Relaxed structures: P42/mnm RuO2(110) on I4/mmm MoSi2(001)

1 cell of RuO2(110) on 2 of MoSi2(001), with [001] along [100]; the film is strained by +2.8% and +1.2% in the plane and −0.9% along its normal. The learned potential PET-MAD placed the film on the substrate, for up to three pairs of terminations. DFT then relaxed up to 6 Å on each side of the interface, with the rest of the substrate held and the rest of the film rigid, and the same atoms of each slab alone.

The interface (6 Mo, 16 O, 8 Ru and 12 Si atoms), relaxed in r2SCAN+rVV10:
42
Lattice="3.1979 0 0 0 6.3958 0 0 0 35.84" pbc="T T F"
Si 1.601 1.596 6.55
Si 1.601 4.794 6.55
Mo 0 3.196 7.79
Mo 0 6.394 7.79
Si 1.599 1.598 9.046
Si 1.599 4.795 9.046
Si 0 0 10.35
Si 0 3.198 10.35
Mo 1.599 1.599 11.621
Mo 1.599 4.797 11.621
Si 3.197 3.204 12.932
Si 0 6.384 12.938
Si 1.6 1.561 14.229
Si 1.581 4.803 14.303
Mo 3.176 0.007 15.516
Mo 0.007 3.174 15.518
Si 1.528 1.662 16.775
Si 1.789 4.428 17.034
O 2.605 5.841 17.656
O 1.177 1.521 18.47
Ru 2.808 2.819 18.621
O 1.181 4.077 18.669
Ru 1.028 6.024 19.013
O 2.65 6.07 20.111
O 2.716 2.758 20.674
Ru 1.102 2.785 21.895
O 1.088 4.742 21.948
O 1.089 0.837 21.988
Ru 2.682 5.993 22.004
O 2.7 2.783 23.158
O 2.7 5.979 23.881
O 1.102 1.556 25.086
Ru 2.701 2.785 25.097
O 1.102 4.009 25.086
Ru 1.101 5.98 25.078
O 2.699 5.981 26.268
O 2.7 2.78 27.027
Ru 2.7 5.984 28.131
O 1.102 0.791 28.273
Ru 1.097 2.785 28.302
O 1.1 4.782 28.275
O 2.694 2.784 29.354

The strained slab of P42/mnm RuO2(110) alone (16 O and 8 Ru atoms), relaxed in r2SCAN+rVV10:
24
Lattice="3.1979 0 0 0 6.3958 0 0 0 25.6" pbc="T T F"
O 2.683 5.956 6.981
Ru 1.084 5.956 8.022
O 1.082 1.549 8.082
O 1.083 3.966 8.084
Ru 2.682 2.758 8.214
O 2.683 5.955 9.316
O 2.682 2.758 10.065
O 1.082 0.79 11.232
Ru 1.083 2.756 11.249
O 1.082 4.722 11.23
Ru 2.681 5.954 11.223
O 2.682 2.758 12.438
O 2.682 5.954 13.161
O 1.084 1.532 14.366
Ru 2.682 2.76 14.378
O 1.083 3.985 14.366
Ru 1.083 5.956 14.358
O 2.681 5.956 15.549
O 2.681 2.756 16.308
Ru 2.682 5.96 17.412
O 1.083 0.767 17.553
Ru 1.078 2.76 17.582
O 1.082 4.757 17.555
O 2.676 2.76 18.634
